Relaxed structures from a DFT study of the aqueous cleavage of the Si-O bond of Si(OH)3-OCH3 (a cluster model of deposited SiO2) by HF2⁻; 3 further explicit waters

They can include metastable forms and fragments. Learned potentials proposed many of the starting structures.

The reactants' complex (1 C, 2 F, 13 H, 7 O and 1 Si atoms, charge -1, singlet), relaxed in B3LYP-D4 in a continuum of water:
24
pbc="F F F"
C 2.094 -1.093 0.959
O 0.676 -1.267 0.853
Si -0.429 -0.503 1.816
O -1.891 -0.903 1.232
O -0.119 1.088 1.904
O -0.324 -1.001 3.373
F -2.511 1.928 -1.455
F -2.487 -0.371 -1.257
O 1.511 0.962 -2.1
O -0.038 2.442 -0.371
O -0.012 -1.296 -1.853
H 2.571 -1.73 0.202
H 2.45 -1.393 1.957
H 2.373 -0.044 0.774
H -2.127 -0.712 0.284
H -0.075 1.612 1.049
H -0.519 -1.927 3.576
H -2.516 0.874 -1.374
H 0.962 0.135 -2.108
H 1.481 1.296 -3.009
H -0.934 2.349 -0.76
H 0.551 1.957 -1
H -0.941 -0.98 -1.775
H 0.254 -1.422 -0.916

The products' complex (1 C, 2 F, 13 H, 7 O and 1 Si atoms, charge -1, singlet), relaxed in B3LYP-D4 in a continuum of water:
24
pbc="F F F"
C 0.505 -2.555 1.869
O 1.307 -1.515 1.313
Si -0.789 1.405 1.175
O 0.473 0.872 2.039
O -0.28 2.206 -0.155
O -1.899 0.284 0.828
F -1.502 2.478 2.15
F -1.731 -0.753 -1.448
O 2.03 1.288 -1.405
O 0.852 -1.258 -1.317
O -1.648 1.664 -2.364
H -0.567 -2.382 1.676
H 0.789 -3.537 1.455
H 0.669 -2.57 2.956
H 0.838 -0.032 1.795
H -0.816 2.107 -0.998
H -1.862 -0.178 -0.079
H -0.122 -1.08 -1.402
H 1.301 1.705 -0.894
H 2.795 1.306 -0.81
H 1.285 -0.382 -1.431
H 1.151 -1.478 0.328
H -1.072 1.718 -3.141
H -1.708 0.691 -2.141

An intermediate (1 C, 2 F, 13 H, 7 O and 1 Si atoms, charge -1, singlet), relaxed in B3LYP-D4 in a continuum of water:
24
pbc="F F F"
C -1.105 1.813 1.98
O -1.143 0.678 1.113
Si 0.201 -0.505 1.028
O -0.754 -1.535 0.105
O 1.155 0.64 0.243
O 0.228 -0.619 2.692
F -2.348 1.267 -0.845
F 1.492 -1.673 0.898
O 2.562 -2.13 -1.652
O 0.074 1.421 -2.22
O 0.023 -1.377 -2.623
H -0.146 2.347 1.894
H -1.918 2.496 1.694
H -1.252 1.502 3.025
H -1.693 -1.303 0.073
H -1.808 0.985 0.025
H 0.908 -1.218 3.03
H 2.309 -2.039 -0.714
H 2.054 0.335 0.051
H 1.737 -1.876 -2.122
H 0.541 1.243 -1.372
H -0.859 1.494 -1.935
H -0.317 -1.552 -1.718
H 0.059 -0.394 -2.651

An intermediate (1 C, 2 F, 13 H, 7 O and 1 Si atoms, charge -1, singlet), relaxed in B3LYP-D4 in a continuum of water:
24
pbc="F F F"
C 1.852 -0.229 -0.34
O 0.563 0.395 -0.45
Si -0.539 0.344 -2.187
O 0.898 0.866 -2.845
O -0.78 -1.269 -1.955
O -1.553 1.425 -1.479
F -1.365 0.362 -3.653
F -0.639 -0.134 1.731
O -0.721 -2.47 0.52
O -1.53 2.261 1.151
O 1.319 -0.303 3.497
H 1.802 -1.284 -0.651
H 2.186 -0.168 0.704
H 2.557 0.311 -0.983
H 0.856 0.975 -3.806
H -0.651 -1.674 -1.065
H 0.049 0.195 0.392
H -1.448 1.731 -0.548
H 0.107 -2.929 0.725
H -0.707 -1.652 1.078
H -2.452 2.394 1.417
H -1.276 1.375 1.515
H 0.564 -0.234 2.861
H 0.907 -0.289 4.373
